Relaxed structures: HfVGa

In HfVGa, every Ga atom was replaced by Al, Zn or Ge. Each began in the structure of HfVGa, and the atoms and the lattice relaxed within its symmetry.

HfVGa (P4/nmm), relaxed in PBEsol:
{"group": "P4/nmm", "origin": 2, "cell": {"a": 3.677, "c": 7.255}, "sites": [["Ga", "2c", 0.25, 0.25, 0.2529], ["Hf", "2c", 0.25, 0.25, 0.6423], ["V", "2a", 0.25, 0.75, 0]]}

HfVAl (P4/nmm), unstable to distortion according to a learned potential, relaxed in r2SCAN:
{"group": "P4/nmm", "origin": 2, "cell": {"a": 3.715, "c": 7.467}, "sites": [["Al", "2c", 0.25, 0.25, 0.2483], ["Hf", "2c", 0.25, 0.25, 0.6375], ["V", "2a", 0.25, 0.75, 0]]}

HfVZn (P4/nmm), unstable to distortion according to a learned potential, relaxed in r2SCAN:
{"group": "P4/nmm", "origin": 2, "cell": {"a": 3.702, "c": 7.278}, "sites": [["Hf", "2c", 0.25, 0.25, 0.6528], ["V", "2a", 0.25, 0.75, 0], ["Zn", "2c", 0.25, 0.25, 0.2564]]}

HfVGe (P4/nmm), relaxed in PBEsol:
{"group": "P4/nmm", "origin": 2, "cell": {"a": 3.658, "c": 7.204}, "sites": [["Ge", "2c", 0.25, 0.25, 0.2492], ["Hf", "2c", 0.25, 0.25, 0.6382], ["V", "2a", 0.25, 0.75, 0]]}

HfVAl (P4/nmm), held on the lattice of HfVGa, relaxed in PBEsol:
{"group": "P4/nmm", "origin": 2, "cell": {"a": 3.677, "c": 7.255}, "sites": [["Al", "2c", 0.25, 0.25, 0.2507], ["Hf", "2c", 0.25, 0.25, 0.6395], ["V", "2a", 0.25, 0.75, 0]]}

HfVAl (P4/nmm), held on the lattice of HfVGa, relaxed in r2SCAN:
{"group": "P4/nmm", "origin": 2, "cell": {"a": 3.709, "c": 7.282}, "sites": [["Al", "2c", 0.25, 0.25, 0.2505], ["Hf", "2c", 0.25, 0.25, 0.6413], ["V", "2a", 0.25, 0.75, 0]]}
